Relaxed crystal structures

WReC (P63/mmc), relaxed in r2SCAN:
{"group": "P6_3/mmc", "cell": {"a": 2.935, "c": 19.401}, "sites": [["C", "2a", 0, 0, 0], ["Re", "4f", "1/3", "2/3", 0.1793], ["C", "2b", 0, 0, 0.25], ["W", "4f", "1/3", "2/3", 0.5641]]}

WReC (P63/mmc), no spin, relaxed in r2SCAN:
{"group": "P6_3/mmc", "cell": {"a": 2.891, "c": 19.751}, "sites": [["C", "2a", 0, 0, 0], ["Re", "4e", 0, 0, 0.1797], ["C", "2d", "1/3", "2/3", 0.75], ["W", "4f", "1/3", "2/3", 0.5671]]}

Ta2WC3 (P63/mmc), no spin, relaxed in r2SCAN:
{"group": "P6_3/mmc", "cell": {"a": 3.08, "c": 15.799}, "sites": [["C", "2a", 0, 0, 0], ["C", "4f", "1/3", "2/3", 0.1679], ["W", "2b", 0, 0, 0.25], ["Ta", "4f", "1/3", "2/3", 0.58]]}

TaNb2C3 (P63/mmc), relaxed in r2SCAN:
{"group": "P6_3/mmc", "cell": {"a": 3.157, "c": 15.825}, "sites": [["Ta", "2a", 0, 0, 0], ["Nb", "4f", "1/3", "2/3", 0.1605], ["C", "2b", 0, 0, 0.25], ["C", "4f", "1/3", "2/3", 0.581]]}

Ta3C2P (P63/mmc), relaxed in r2SCAN:
{"group": "P6_3/mmc", "cell": {"a": 3.199, "c": 16.989}, "sites": [["Ta", "2a", 0, 0, 0], ["Ta", "4f", "1/3", "2/3", 0.1482], ["P", "2b", 0, 0, 0.25], ["C", "4f", "1/3", "2/3", 0.5747]]}

V2CP (P63/mmc), no spin, relaxed in r2SCAN:
{"group": "P6_3/mmc", "cell": {"a": 3.068, "c": 10.817}, "sites": [["C", "2a", 0, 0, 0], ["V", "4f", "1/3", "2/3", 0.0984], ["P", "2d", "1/3", "2/3", 0.75]]}

TaV2C2P (P63/mmc), no spin, relaxed in r2SCAN:
{"group": "P6_3/mmc", "cell": {"a": 3.096, "c": 16.034}, "sites": [["Ta", "2a", 0, 0, 0], ["V", "4f", "1/3", "2/3", 0.1493], ["P", "2b", 0, 0, 0.25], ["C", "4f", "1/3", "2/3", 0.5816]]}

TaV2C2P (P63/mmc), relaxed in r2SCAN:
{"group": "P6_3/mmc", "cell": {"a": 3.1, "c": 16.031}, "sites": [["Ta", "2a", 0, 0, 0], ["V", "4f", "1/3", "2/3", 0.149], ["P", "2b", 0, 0, 0.25], ["C", "4f", "1/3", "2/3", 0.5816]]}
